Relaxed structures from a DFT study of interstitial B at the coincidence interface of RhAl(110) with O-terminated α-quartz SiO2(0001)

They can include metastable forms and reference structures, such as a clean host or a free molecule. Learned potentials proposed many of the starting structures, and made any amorphous part.

A periodic cell (Al61BO72Rh61Si30), relaxed in r2SCAN with the first 38 atoms held:
225
Lattice="0 8.4245 0 -14.8926 0 0 0.5693 0.2004 23.4122" pbc="T T T"
Al -10.177 3.389 0.026
Al -4.3 7.672 0.021
Rh -2.67 1.131 0.125
Al -13.15 7.569 0.123
Rh -14.691 1.071 0.217
Rh -8.863 1.084 0.192
Rh -11.723 1.167 0.22
Rh -5.828 1.233 0.186
Rh -11.788 5.259 0.218
Rh -14.634 5.407 0.199
Rh -8.808 5.444 0.193
Rh -5.75 5.397 0.224
Rh -2.781 5.425 0.198
Si -7.641 7.001 20.704
Si -2.621 7.114 20.727
Si -10.2 2.523 20.787
Si -0.187 2.791 20.788
Si -5.125 2.963 20.756
Si -12.622 6.789 20.821
O -1.437 8.027 21.31
O -3.936 3.695 21.536
O -11.61 2.44 21.59
O -14.025 6.661 21.62
O -8.972 6.839 21.62
O -6.437 7.47 21.654
O -1.427 2.673 21.831
O -6.325 2.757 21.832
O -9.073 2.814 21.922
O -14.063 3.468 21.922
O -3.625 6.866 21.979
O -11.574 7.216 22.04
Al -0.347 7.653 22.608
Al -12.498 3.417 22.828
Al -9.851 7.687 22.899
Al -3.614 3.521 23.243
Al -6.742 3.625 23.315
Al -0.682 3.595 23.274
Al -6.664 7.776 23.361
Al -1.293 1.23 2.142
Al -7.288 1.251 2.13
Al -4.262 1.259 2.079
Rh -2.777 3.329 2.105
Rh -14.702 3.355 2.128
Rh -5.768 3.362 2.148
Al -7.263 5.474 2.123
Al -4.269 5.457 2.148
Al -1.302 5.459 2.114
Rh -5.766 7.587 2.149
Al -10.239 1.241 2.171
Al -13.214 1.25 2.17
Rh -11.722 3.337 2.181
Rh -8.732 3.366 2.153
Al -13.21 5.439 2.193
Al -10.245 5.467 2.164
Rh -14.714 7.531 2.186
Rh -11.699 7.557 2.182
Rh -8.746 7.572 2.175
Rh -2.796 7.586 2.158
Rh -5.772 1.251 4.236
Rh -2.794 1.259 4.242
Al -13.221 3.345 4.218
Al -4.281 3.348 4.184
Al -1.298 3.347 4.181
Al -10.247 3.355 4.219
Al -7.253 3.358 4.212
Rh -2.79 5.445 4.233
Rh -5.775 5.474 4.246
Al -13.221 7.558 4.212
Al -10.232 7.565 4.234
Al -7.274 7.572 4.2
Al -4.272 7.572 4.192
Al -1.308 7.556 4.214
Rh -14.707 1.238 4.255
Rh -11.729 1.247 4.283
Rh -8.754 1.269 4.266
Rh -14.713 5.452 4.272
Rh -11.729 5.462 4.279
Rh -8.749 5.461 4.263
Al -4.297 1.245 6.344
Rh -14.714 3.342 6.312
Rh -2.803 3.348 6.293
Rh -11.737 3.357 6.336
Rh -8.761 3.363 6.329
Rh -5.782 3.356 6.306
Al -4.287 5.451 6.339
Rh -14.71 7.56 6.326
Rh -11.741 7.565 6.336
Rh -8.765 7.572 6.315
Rh -5.789 7.568 6.296
Rh -2.796 7.556 6.287
Al -13.224 1.238 6.38
Al -1.312 1.234 6.356
Al -10.247 1.252 6.388
Al -7.266 1.253 6.359
Al -13.227 5.455 6.385
Al -10.25 5.454 6.379
Al -7.27 5.457 6.362
Al -1.314 5.452 6.364
Rh -8.759 1.244 8.428
Rh -5.788 1.217 8.409
Rh -2.81 1.213 8.382
Rh 0.186 1.219 8.437
Rh -11.737 1.253 8.435
Al -13.243 3.348 8.433
Al -7.274 3.347 8.419
Al -4.321 3.339 8.398
Al -1.32 3.322 8.377
Rh -2.818 5.447 8.377
Rh -8.759 5.467 8.422
Rh -5.79 5.469 8.415
Rh 0.175 5.454 8.422
Al -4.295 7.549 8.354
Al -10.273 7.566 8.431
Al -7.317 7.572 8.391
Al -1.289 7.565 8.446
Al -10.255 3.35 8.468
Rh -11.739 5.44 8.452
Al -13.242 7.551 8.465
Rh -2.874 3.382 10.347
Rh 0.078 3.365 10.341
Rh -11.795 3.245 10.401
Rh -8.745 3.293 10.372
Rh -5.764 3.262 10.401
Rh -2.816 7.437 10.376
Rh -11.778 7.521 10.383
Rh -8.79 7.508 10.365
Rh -5.8 7.554 10.41
Rh 0.144 7.407 10.486
Al -7.296 5.496 10.638
Al -13.34 1.206 10.738
Al -4.148 1.163 10.746
Rh -1.388 1.218 10.7
Al -10.277 1.27 10.686
Al -10.209 5.439 10.74
Al -1.396 5.344 10.823
Al -13.234 5.403 10.764
Al -4.327 5.48 10.846
Al -7.197 1.235 10.902
O -9.859 0.287 12.128
O -12.641 4.467 12.191
O -7.16 4.533 12.172
B -5.721 7.637 12.256
O -13.417 1.454 12.467
O -10.354 5.62 12.488
Al -1.677 7.449 12.53
O -7.57 1.389 12.645
Al -3.967 3.277 12.61
O -4.056 1.404 12.656
O -4.692 5.089 12.698
O -1.467 5.61 12.705
O -0.119 7.873 13.111
Si -8.78 0.559 13.32
Si -11.474 4.796 13.293
Si -6.145 4.687 13.401
O -5.379 7.742 13.509
Si -13.938 0.525 13.654
O -2.632 3.406 13.681
Si -4.182 0.381 13.879
O -10.759 3.483 13.929
O -8.156 7.602 13.917
O -5.473 3.283 14.023
Si -1.62 4.589 13.976
O -2.811 7.879 14.111
O -12.688 8.145 14.312
O -0.223 3.959 14.474
O -12.184 5.56 14.531
O -9.54 1.263 14.565
O -6.838 5.454 14.634
O 0.217 1.361 14.835
O -4.569 1.15 15.21
Si -10.275 2.566 15.158
O -2.203 5.529 15.168
Si -7.712 6.733 15.191
Si -12.611 6.889 15.317
Si -5.266 2.583 15.516
Si -0.175 2.737 15.547
Si -2.672 6.982 15.582
O -9.042 6.335 16.018
O -14.06 6.705 16.029
O -11.574 2.202 16.053
O -6.719 2.413 16.121
O -1.636 2.584 16.232
O -9.207 3.281 16.157
O -4.15 6.992 16.162
O -6.721 7.515 16.208
O -4.216 3.373 16.435
O -11.531 7.173 16.475
O -1.586 7.679 16.516
O -13.99 3.112 16.679
Si -7.897 3.02 17.059
Si -10.071 6.971 17.102
Si -5.414 7.336 17.136
Si -12.5 2.835 17.21
Si -2.822 3.033 17.224
Si -0.158 7.238 17.177
O -9.585 8.428 17.59
O -7.405 4.427 17.654
O -11.915 4.237 17.75
O -5.149 0.307 17.896
O 0.4 8.552 17.917
O -2.425 4.401 17.974
O -5.535 6.128 18.184
O -0.383 6.053 18.244
O -3.041 1.823 18.264
O -8.111 1.998 18.282
O -10.157 6.024 18.415
O -12.545 1.806 18.455
Si -6.45 4.97 18.84
Si -8.852 0.688 18.85
Si -4.041 0.774 18.986
Si -11.1 4.855 18.997
Si -1.331 4.99 18.999
Si -13.554 0.725 19.086
O -5.537 3.779 19.412
O -3.266 7.864 19.446
O -0.412 3.781 19.548
O -7.818 8.068 19.492
O -10.203 3.73 19.707
O -12.676 7.967 19.733
O -9.897 1.14 20.004
O -7.34 5.559 20.036
O -12.146 5.434 20.102
O 0.43 1.421 20.225
O -2.082 5.678 20.229
O -4.719 1.472 20.253

A periodic cell (Al61BO72Rh61Si30), relaxed in r2SCAN with the first 38 atoms held:
225
Lattice="0 8.4245 0 -14.8926 0 0 0.5693 0.2004 23.4122" pbc="T T T"
Al -10.177 3.389 0.026
Al -4.3 7.672 0.021
Rh -2.67 1.131 0.125
Al -13.15 7.569 0.123
Rh -14.691 1.071 0.217
Rh -8.863 1.084 0.192
Rh -11.723 1.167 0.22
Rh -5.828 1.233 0.186
Rh -11.788 5.259 0.218
Rh -14.634 5.407 0.199
Rh -8.808 5.444 0.193
Rh -5.75 5.397 0.224
Rh -2.781 5.425 0.198
Si -7.641 7.001 20.704
Si -2.621 7.114 20.727
Si -10.2 2.523 20.787
Si -0.187 2.791 20.788
Si -5.125 2.963 20.756
Si -12.622 6.789 20.821
O -1.437 8.027 21.31
O -3.936 3.695 21.536
O -11.61 2.44 21.59
O -14.025 6.661 21.62
O -8.972 6.839 21.62
O -6.437 7.47 21.654
O -1.427 2.673 21.831
O -6.325 2.757 21.832
O -9.073 2.814 21.922
O -14.063 3.468 21.922
O -3.625 6.866 21.979
O -11.574 7.216 22.04
Al -0.347 7.653 22.608
Al -12.498 3.417 22.828
Al -9.851 7.687 22.899
Al -3.614 3.521 23.243
Al -6.742 3.625 23.315
Al -0.682 3.595 23.274
Al -6.664 7.776 23.361
Al -1.295 1.243 2.143
Al -7.288 1.264 2.137
Al -4.264 1.272 2.083
Rh -2.779 3.342 2.106
Rh -14.7 3.367 2.126
Al -7.263 5.488 2.129
Al -1.303 5.474 2.115
Al -13.209 1.264 2.171
Al -10.235 1.253 2.177
Rh -11.717 3.35 2.185
Rh -8.731 3.379 2.161
Rh -5.77 3.375 2.154
Al -13.205 5.453 2.194
Al -10.24 5.482 2.169
Al -4.272 5.472 2.151
Rh -14.712 7.544 2.185
Rh -11.692 7.57 2.187
Rh -8.741 7.585 2.188
Rh -5.769 7.601 2.159
Rh -2.8 7.6 2.161
Rh -14.704 1.257 4.249
Rh -2.798 1.281 4.244
Al -13.214 3.365 4.217
Al -10.244 3.376 4.23
Al -7.256 3.381 4.223
Al -4.285 3.371 4.187
Al -1.297 3.368 4.177
Rh -2.793 5.471 4.232
Al -13.213 7.58 4.211
Al -7.272 7.595 4.225
Al -4.278 7.596 4.202
Al -1.313 7.578 4.215
Rh -11.723 1.269 4.291
Rh -8.75 1.291 4.285
Rh -5.776 1.277 4.252
Rh -14.709 5.474 4.267
Rh -11.721 5.484 4.285
Rh -8.744 5.484 4.281
Rh -5.778 5.498 4.261
Al -10.218 7.587 4.255
Al -1.308 1.269 6.347
Rh -14.709 3.37 6.297
Rh -11.73 3.389 6.346
Rh -5.793 3.392 6.324
Rh -2.811 3.384 6.277
Al -4.295 5.493 6.348
Rh -14.705 7.589 6.315
Rh -11.731 7.594 6.341
Rh -5.786 7.603 6.335
Rh -2.806 7.59 6.294
Al -13.219 1.271 6.384
Al -10.24 1.28 6.412
Al -7.265 1.278 6.394
Al -4.301 1.273 6.355
Rh -8.759 3.394 6.351
Al -13.219 5.482 6.381
Al -10.238 5.489 6.399
Al -7.268 5.501 6.395
Al -1.314 5.483 6.353
Rh -8.747 7.605 6.359
Rh -11.736 1.294 8.45
Rh -2.814 1.285 8.357
Rh 0.184 1.274 8.426
Al -13.249 3.379 8.438
Al -7.291 3.39 8.444
Al -4.342 3.38 8.372
Al -1.304 3.368 8.352
Rh -2.824 5.477 8.358
Rh 0.187 5.469 8.405
Al -13.23 7.593 8.433
Al -4.322 7.596 8.436
Al -1.3 7.595 8.391
Rh -8.753 1.275 8.469
Rh -5.781 1.273 8.457
Al -10.258 3.387 8.492
Rh -11.735 5.474 8.463
Rh -8.75 5.517 8.455
Rh -5.786 5.513 8.464
Al -10.269 7.601 8.456
Al -7.245 7.617 8.525
Rh -2.843 3.47 10.325
Rh -2.763 7.492 10.339
Rh -11.84 3.271 10.419
Rh -5.766 3.327 10.407
Rh -8.76 3.357 10.4
Rh -0.015 3.446 10.417
Rh -8.803 7.548 10.415
Rh 0.142 7.483 10.393
Rh -11.809 7.556 10.381
Rh -5.709 7.619 10.548
Al -4.104 1.245 10.69
Al -10.3 1.308 10.707
Al -10.229 5.488 10.75
Al -7.278 5.574 10.671
Rh -1.378 1.228 10.825
Al -13.463 1.276 10.8
Al -13.251 5.446 10.765
Al -4.266 5.54 10.845
Al -1.354 5.482 10.814
Al -7.203 1.285 10.916
B -1.631 2.892 11.912
O -9.839 0.324 12.133
O -12.654 4.5 12.193
O -6.991 4.682 12.2
O -13.202 1.244 12.506
O -10.368 5.655 12.496
O -7.579 1.465 12.646
O -4.084 1.454 12.572
Al -3.993 3.276 12.567
Al -1.571 7.695 12.572
O -4.483 5.106 12.698
O -1.363 5.789 12.677
O -5.444 7.609 12.798
O -2.181 3.347 13.223
Si -8.76 0.6 13.333
Si -11.479 4.817 13.299
Si -5.973 4.864 13.422
Si -4.481 0.184 13.528
O -0.157 7.949 13.512
Si -13.838 0.538 13.786
O -10.753 3.498 13.906
Si -1.482 4.738 13.892
O -8.148 7.648 13.935
O -5.34 3.371 13.994
O -2.977 7.847 13.981
O -12.189 5.551 14.549
O -12.626 8.161 14.504
O -9.542 1.297 14.571
O -0.152 4.182 14.572
O -6.712 5.546 14.673
O -14.428 1.626 14.83
O -4.927 0.937 14.902
O -2.453 5.421 14.98
Si -10.291 2.595 15.156
Si -7.679 6.779 15.194
Si -5.324 2.424 15.38
Si -12.59 6.842 15.411
Si -2.788 6.951 15.412
Si -0.09 2.898 15.585
O -11.612 2.256 16.031
O -6.778 2.456 16.006
O -9.008 6.32 16.005
O -1.589 2.63 16.14
O -14.035 6.631 16.107
O -4.203 6.94 16.128
O -9.244 3.312 16.178
O -4.183 3.056 16.326
O -6.758 7.574 16.261
O -1.609 7.557 16.316
O -11.508 7.055 16.575
O -13.99 3.267 16.785
Si -7.9 3.034 17.024
Si -10.012 6.935 17.124
Si -0.239 7.191 17.133
Si -5.418 7.353 17.126
Si -12.495 2.861 17.234
Si -2.797 2.935 17.17
O -7.38 4.424 17.64
O -9.562 8.413 17.581
O -5.093 0.334 17.846
O -11.847 4.218 17.8
O 0.278 8.515 17.91
O -2.507 4.319 17.95
O -2.918 1.736 18.239
O -8.082 1.991 18.239
O -0.523 6.026 18.201
O -5.546 6.162 18.199
O -12.595 1.746 18.398
O -10.059 6.009 18.456
Si -8.834 0.696 18.832
Si -6.448 4.982 18.836
Si -13.621 0.689 19.045
Si -4 0.77 18.963
Si -11.041 4.869 19.027
Si -1.424 4.946 18.982
O -5.535 3.796 19.421
O -3.273 7.847 19.446
O -7.808 8.086 19.505
O -0.462 3.776 19.551
O -10.156 3.746 19.741
O -12.734 7.941 19.706
O -9.893 1.157 19.975
O -7.349 5.561 20.031
O -12.107 5.443 20.115
O 0.418 1.424 20.205
O -4.687 1.496 20.211
O -2.139 5.658 20.221

A periodic cell (Al61BO72Rh61Si30), relaxed in r2SCAN with the first 38 atoms held:
225
Lattice="0 8.4245 0 -14.8926 0 0 0.5693 0.2004 23.4122" pbc="T T T"
Al -10.177 3.389 0.026
Al -4.3 7.672 0.021
Rh -2.67 1.131 0.125
Al -13.15 7.569 0.123
Rh -14.691 1.071 0.217
Rh -8.863 1.084 0.192
Rh -11.723 1.167 0.22
Rh -5.828 1.233 0.186
Rh -11.788 5.259 0.218
Rh -14.634 5.407 0.199
Rh -8.808 5.444 0.193
Rh -5.75 5.397 0.224
Rh -2.781 5.425 0.198
Si -7.641 7.001 20.704
Si -2.621 7.114 20.727
Si -10.2 2.523 20.787
Si -0.187 2.791 20.788
Si -5.125 2.963 20.756
Si -12.622 6.789 20.821
O -1.437 8.027 21.31
O -3.936 3.695 21.536
O -11.61 2.44 21.59
O -14.025 6.661 21.62
O -8.972 6.839 21.62
O -6.437 7.47 21.654
O -1.427 2.673 21.831
O -6.325 2.757 21.832
O -9.073 2.814 21.922
O -14.063 3.468 21.922
O -3.625 6.866 21.979
O -11.574 7.216 22.04
Al -0.347 7.653 22.608
Al -12.498 3.417 22.828
Al -9.851 7.687 22.899
Al -3.614 3.521 23.243
Al -6.742 3.625 23.315
Al -0.682 3.595 23.274
Al -6.664 7.776 23.361
Al -1.299 1.228 2.137
Al -7.285 1.251 2.134
Al -4.267 1.26 2.08
Rh -2.784 3.329 2.103
Rh -14.703 3.354 2.117
Al -7.261 5.474 2.127
Al -4.276 5.458 2.147
Al -1.306 5.459 2.11
Al -13.21 1.248 2.164
Al -10.232 1.239 2.172
Rh -11.716 3.335 2.178
Rh -8.726 3.366 2.157
Rh -5.77 3.362 2.155
Al -13.206 5.437 2.187
Al -10.237 5.466 2.164
Rh -14.716 7.53 2.176
Rh -11.688 7.555 2.178
Rh -8.739 7.572 2.183
Rh -5.77 7.589 2.158
Rh -2.806 7.587 2.156
Rh -14.708 1.236 4.231
Rh -2.805 1.26 4.235
Al -13.219 3.341 4.203
Al -4.289 3.35 4.193
Al -1.303 3.346 4.169
Al -10.238 3.351 4.218
Al -7.247 3.359 4.226
Rh -2.803 5.448 4.224
Rh -14.715 5.451 4.248
Al -13.215 7.557 4.194
Al -10.214 7.564 4.244
Al -7.269 7.573 4.221
Al -4.284 7.574 4.201
Al -1.323 7.556 4.201
Rh -11.721 1.241 4.275
Rh -8.745 1.268 4.278
Rh -5.775 1.255 4.253
Rh -11.72 5.458 4.271
Rh -8.738 5.46 4.273
Rh -5.776 5.475 4.262
Al -13.224 1.238 6.347
Al -1.325 1.24 6.32
Rh -14.717 3.341 6.277
Rh -11.727 3.344 6.324
Rh -2.812 3.349 6.284
Rh -8.75 3.36 6.342
Rh -5.783 3.362 6.341
Al -13.227 5.448 6.341
Al -1.341 5.45 6.319
Rh -14.714 7.56 6.282
Rh -11.733 7.559 6.324
Rh -5.79 7.572 6.337
Rh -2.818 7.563 6.287
Al -10.23 1.245 6.388
Al -7.26 1.247 6.394
Al -4.307 1.247 6.36
Al -10.227 5.454 6.364
Al -7.259 5.467 6.393
Al -4.296 5.459 6.362
Rh -8.744 7.572 6.351
Rh 0.149 5.428 8.335
Rh -11.742 1.235 8.42
Rh -2.806 1.222 8.369
Rh 0.169 1.243 8.373
Al -13.243 3.335 8.403
Al -10.249 3.339 8.446
Al -1.313 3.324 8.368
Al -7.282 3.353 8.449
Al -4.292 3.353 8.429
Rh -11.729 5.421 8.41
Rh -8.755 5.472 8.434
Rh -2.816 5.458 8.363
Al -13.258 7.543 8.4
Al -10.263 7.559 8.429
Al -4.342 7.555 8.444
Al -1.302 7.565 8.363
Rh -8.756 1.23 8.467
Rh -5.78 1.237 8.46
Rh -5.788 5.478 8.478
Al -7.256 7.577 8.54
Rh -2.751 7.448 10.34
Rh -11.818 7.542 10.348
Rh -11.828 3.253 10.429
Rh -8.797 3.318 10.387
Rh -5.762 3.286 10.404
Rh -2.786 3.423 10.36
Rh 0.096 7.429 10.373
Rh -8.859 7.468 10.423
Rh 0.226 3.386 10.45
Al -13.292 5.456 10.455
Al -13.402 1.108 10.604
Rh -5.732 7.578 10.557
Al -10.305 1.248 10.693
Al -4.089 1.207 10.685
Rh -1.353 1.237 10.679
Al -10.299 5.402 10.693
Al -7.313 5.525 10.677
Al -7.219 1.239 10.881
Al -1.316 5.352 10.898
Al -4.271 5.492 10.857
O -9.883 0.289 12.156
B -13.375 2.895 12.156
O -7.131 4.65 12.224
O -11.061 5.504 12.288
O -4.101 1.427 12.537
O -13.496 1.474 12.493
O -7.611 1.444 12.605
Al -3.979 3.259 12.645
Al -1.743 7.521 12.562
O -4.612 5.081 12.669
O -1.446 5.688 12.74
O -5.498 7.618 12.797
O -12.765 3.61 13.12
Si -8.783 0.603 13.327
O -0.292 8.048 13.318
Si -6.075 4.815 13.416
Si -4.527 0.188 13.52
Si -11.583 4.655 13.537
O -2.573 3.398 13.621
Si -14 0.558 13.787
O -5.46 3.341 14.001
Si -1.666 4.645 13.987
O -8.198 7.653 13.957
O -3.027 7.837 13.982
O -10.365 3.795 14.148
O -12.721 8.132 14.283
O -9.545 1.351 14.554
O -0.266 4.091 14.566
O -6.776 5.538 14.675
O -12.259 5.558 14.674
O -4.952 0.944 14.895
O -14.508 1.538 14.938
O -2.359 5.545 15.142
Si -7.718 6.775 15.209
Si -10.204 2.633 15.258
Si -5.353 2.425 15.391
Si -12.641 6.939 15.381
Si -2.806 7.039 15.474
Si -0.166 2.873 15.627
O -11.65 2.326 15.934
O -9.063 6.339 16.016
O -6.793 2.411 16.061
O -14.093 6.81 16.07
O -4.234 7.003 16.157
O -1.613 2.583 16.261
O -4.226 3.062 16.348
O -6.799 7.562 16.282
O -9.259 3.177 16.44
O -1.664 7.732 16.371
O -11.528 7.265 16.49
O -14.009 3.276 16.769
Si -7.836 2.99 17.15
Si -10.061 7.014 17.106
Si -0.303 7.265 17.148
Si -12.513 2.868 17.195
Si -2.857 2.936 17.217
Si -5.456 7.374 17.152
O -9.544 8.472 17.575
O -7.349 4.425 17.668
O -11.869 4.215 17.79
O -5.154 0.351 17.886
O -2.565 4.321 17.994
O 0.235 8.532 17.988
O -0.568 6.014 18.124
O -5.548 6.185 18.229
O -12.582 1.72 18.332
O -2.983 1.749 18.294
O -7.953 1.973 18.39
O -10.166 6.069 18.422
Si -8.813 0.698 18.861
Si -6.426 4.992 18.865
Si -4.046 0.76 18.997
Si -11.067 4.871 19.018
Si -1.435 4.944 18.969
Si -13.599 0.698 19.055
O -5.505 3.798 19.418
O -0.467 3.774 19.542
O -3.298 7.837 19.453
O -7.819 8.038 19.484
O -10.168 3.752 19.73
O -12.71 7.943 19.704
O -9.892 1.152 19.984
O -12.129 5.432 20.118
O -7.338 5.545 20.063
O 0.473 1.444 20.227
O -2.106 5.671 20.224
O -4.72 1.472 20.258

A periodic cell (Al61BO72Rh61Si30), relaxed in r2SCAN with the first 38 atoms held:
225
Lattice="0 8.4245 0 -14.8926 0 0 0.5693 0.2004 23.4122" pbc="T T T"
Al -10.177 3.389 0.026
Al -4.3 7.672 0.021
Rh -2.67 1.131 0.125
Al -13.15 7.569 0.123
Rh -14.691 1.071 0.217
Rh -8.863 1.084 0.192
Rh -11.723 1.167 0.22
Rh -5.828 1.233 0.186
Rh -11.788 5.259 0.218
Rh -14.634 5.407 0.199
Rh -8.808 5.444 0.193
Rh -5.75 5.397 0.224
Rh -2.781 5.425 0.198
Si -7.641 7.001 20.704
Si -2.621 7.114 20.727
Si -10.2 2.523 20.787
Si -0.187 2.791 20.788
Si -5.125 2.963 20.756
Si -12.622 6.789 20.821
O -1.437 8.027 21.31
O -3.936 3.695 21.536
O -11.61 2.44 21.59
O -14.025 6.661 21.62
O -8.972 6.839 21.62
O -6.437 7.47 21.654
O -1.427 2.673 21.831
O -6.325 2.757 21.832
O -9.073 2.814 21.922
O -14.063 3.468 21.922
O -3.625 6.866 21.979
O -11.574 7.216 22.04
Al -0.347 7.653 22.608
Al -12.498 3.417 22.828
Al -9.851 7.687 22.899
Al -3.614 3.521 23.243
Al -6.742 3.625 23.315
Al -0.682 3.595 23.274
Al -6.664 7.776 23.361
Al -1.299 1.242 2.138
Al -7.287 1.263 2.135
Al -4.267 1.271 2.08
Rh -2.785 3.341 2.103
Rh -14.704 3.367 2.118
Al -7.261 5.487 2.126
Al -4.277 5.471 2.147
Al -1.307 5.474 2.11
Al -13.211 1.263 2.165
Al -10.233 1.252 2.173
Rh -11.717 3.347 2.177
Rh -8.727 3.378 2.157
Rh -5.771 3.373 2.153
Al -13.207 5.453 2.187
Al -10.238 5.481 2.163
Rh -14.717 7.543 2.178
Rh -11.69 7.569 2.18
Rh -8.739 7.584 2.184
Rh -5.77 7.601 2.158
Rh -2.807 7.599 2.157
Rh -14.71 1.259 4.235
Rh -2.806 1.281 4.237
Al -13.22 3.363 4.202
Al -10.239 3.373 4.215
Al -7.248 3.379 4.224
Al -4.293 3.369 4.19
Al -1.306 3.367 4.166
Rh -2.806 5.469 4.224
Al -13.216 7.58 4.197
Al -10.216 7.587 4.245
Al -7.271 7.593 4.221
Al -4.285 7.594 4.202
Al -1.324 7.579 4.204
Rh -11.723 1.264 4.279
Rh -8.748 1.289 4.279
Rh -5.777 1.274 4.253
Rh -14.717 5.474 4.25
Rh -11.721 5.482 4.267
Rh -8.739 5.481 4.272
Rh -5.779 5.495 4.262
Al -1.323 1.27 6.33
Rh -14.721 3.372 6.273
Rh -11.727 3.38 6.32
Rh -8.75 3.388 6.338
Rh -5.787 3.388 6.34
Rh -2.821 3.376 6.28
Al -13.227 5.485 6.337
Al -1.349 5.483 6.314
Rh -14.717 7.597 6.289
Rh -11.735 7.594 6.325
Rh -5.792 7.599 6.337
Rh -2.82 7.593 6.29
Al -13.225 1.271 6.36
Al -10.238 1.276 6.398
Al -7.262 1.275 6.394
Al -4.31 1.273 6.362
Al -10.223 5.489 6.359
Al -7.264 5.496 6.397
Al -4.302 5.488 6.361
Rh -8.746 7.605 6.352
Al -1.34 3.365 8.341
Rh 0.143 5.471 8.325
Rh -11.744 1.282 8.448
Rh -2.812 1.254 8.376
Rh 0.168 1.301 8.399
Al -13.236 3.378 8.373
Al -10.24 3.385 8.429
Al -4.303 3.384 8.428
Rh -11.727 5.475 8.39
Rh -8.758 5.511 8.437
Rh -2.823 5.492 8.363
Al -13.262 7.605 8.405
Al -10.264 7.598 8.435
Al -4.344 7.587 8.446
Al -1.308 7.605 8.373
Rh -8.757 1.267 8.472
Rh -5.785 1.268 8.46
Al -7.288 3.387 8.452
Rh -5.791 5.506 8.477
Al -7.258 7.609 8.539
Rh -2.76 7.486 10.349
Rh -11.815 7.552 10.343
Rh -5.774 3.313 10.407
Rh -11.82 3.358 10.4
Rh -8.813 3.364 10.391
Rh 0.192 3.446 10.411
Rh -2.798 3.455 10.352
Al -13.296 5.537 10.398
Rh -8.854 7.505 10.424
Rh 0.089 7.488 10.369
Rh -5.733 7.602 10.554
Al -13.432 1.244 10.716
Al -4.109 1.241 10.681
Al -10.292 1.294 10.69
Rh -1.367 1.273 10.707
Al -7.317 5.557 10.682
Al -10.321 5.471 10.784
Al -7.224 1.274 10.895
Al -1.334 5.402 10.879
Al -4.277 5.52 10.864
B -13.425 3.585 11.919
O -9.875 0.327 12.147
O -7.12 4.654 12.216
O -13.164 1.049 12.42
O -4.093 1.434 12.53
O -10.862 5.593 12.46
O -7.596 1.436 12.626
Al -3.976 3.265 12.649
Al -1.695 7.537 12.579
O -4.608 5.083 12.668
O -1.458 5.686 12.715
O -5.471 7.617 12.782
O -12.792 3.805 13.034
Si -8.765 0.572 13.328
Si -6.07 4.807 13.417
O -0.243 7.952 13.378
Si -4.503 0.187 13.511
O -2.554 3.395 13.598
Si -11.488 4.682 13.599
Si -13.87 0.444 13.721
O -8.174 7.6 13.909
O -5.447 3.336 13.997
Si -1.651 4.644 13.969
O -3.004 7.847 13.98
O -10.393 3.618 14.087
O -12.695 8.01 14.434
O -0.25 4.104 14.549
O -9.495 1.253 14.612
O -6.772 5.515 14.681
O -14.405 1.57 14.753
O -12.131 5.456 14.841
O -4.942 0.935 14.885
O -2.358 5.54 15.119
Si -7.712 6.764 15.199
Si -10.179 2.545 15.272
Si -5.316 2.419 15.388
Si -0.104 2.825 15.537
Si -12.619 6.833 15.512
Si -2.779 7.037 15.467
O -11.597 2.255 15.994
O -9.065 6.353 16.01
O -6.74 2.416 16.089
O -1.546 2.512 16.205
O -14.08 6.648 16.164
O -4.207 7.008 16.158
O -4.155 3.043 16.31
O -6.782 7.557 16.261
O -9.216 3.181 16.394
O -1.626 7.711 16.363
O -11.541 7.213 16.64
O -13.97 3.221 16.712
Si -7.813 2.997 17.144
Si -10.033 6.999 17.148
Si -5.441 7.378 17.139
Si -12.487 2.858 17.204
Si -2.778 2.9 17.169
Si -0.283 7.247 17.173
O -9.519 8.465 17.589
O -7.343 4.436 17.665
O -11.855 4.225 17.779
O -5.138 0.357 17.872
O -2.491 4.291 17.942
O 0.292 8.549 17.937
O -0.588 6.078 18.227
O -5.541 6.193 18.222
O -2.944 1.733 18.267
O -12.568 1.76 18.39
O -7.955 1.988 18.39
O -10.09 6.039 18.457
Si -8.799 0.706 18.87
Si -6.419 5.001 18.862
Si -4.025 0.767 18.979
Si -11.052 4.871 19.015
Si -1.441 4.944 18.986
Si -13.591 0.708 19.055
O -5.504 3.807 19.422
O -3.29 7.843 19.453
O -7.799 8.053 19.495
O -0.456 3.789 19.556
O -10.168 3.742 19.729
O -12.713 7.953 19.716
O -9.883 1.149 19.993
O -12.119 5.441 20.108
O -7.334 5.55 20.059
O 0.447 1.435 20.219
O -4.703 1.485 20.237
O -2.163 5.645 20.231
